Relaxed crystal structures

NbON (I41md), relaxed in r2SCAN+rVV10:
{"group": "I4_1md", "cell": {"a": 3.914, "c": 10.249}, "sites": [["Nb", "4a", 0, 0, 0], ["N", "4a", 0, 0, 0.1877], ["O", "4a", 0, 0, 0.7679]]}

TaNS (Pmmn), relaxed in r2SCAN:
{"group": "Pmmn", "origin": 2, "cell": {"a": 3.934, "b": 3.307, "c": 8.318}, "sites": [["Ta", "2b", 0.25, 0.75, 0.1195], ["N", "2a", 0.25, 0.25, 0.9532], ["S", "2a", 0.25, 0.25, 0.3276]]}

TaNS (Pmmn), relaxed in r2SCAN+rVV10:
{"group": "Pmmn", "origin": 2, "cell": {"a": 3.925, "b": 3.298, "c": 8.02}, "sites": [["Ta", "2b", 0.25, 0.75, 0.124], ["N", "2a", 0.25, 0.25, 0.9512], ["S", "2a", 0.25, 0.25, 0.3399]]}

NbNS (P21/m), relaxed in r2SCAN+rVV10:
{"group": "P2_1/m", "cell": {"a": 3.307, "b": 3.925, "c": 7.994, "beta": 90.12}, "sites": [["Nb", "2e", 0.7665, 0.25, 0.1244], ["N", "2e", 0.2491, 0.25, 0.9511], ["S", "2e", 0.2478, 0.25, 0.3427]]}

TaNSe (Pmmn), relaxed in r2SCAN:
{"group": "Pmmn", "origin": 2, "cell": {"a": 3.957, "b": 3.367, "c": 8.742}, "sites": [["Ta", "2b", 0.25, 0.75, 0.1099], ["N", "2a", 0.25, 0.25, 0.9584], ["Se", "2a", 0.25, 0.25, 0.3258]]}

TaNS (R-3m), relaxed in r2SCAN+rVV10:
{"group": "R-3m", "cell": {"a": 3.434, "c": 27.289}, "sites": [["Ta", "6c", 0, 0, 0.2171], ["N", "6c", 0, 0, 0.1383], ["S", "6c", 0, 0, 0.3909]]}

TaNS (R-3m), relaxed in r2SCAN:
{"group": "R-3m", "cell": {"a": 3.444, "c": 28.222}, "sites": [["Ta", "6c", 0, 0, 0.2154], ["N", "6c", 0, 0, 0.1392], ["S", "6c", 0, 0, 0.3947]]}
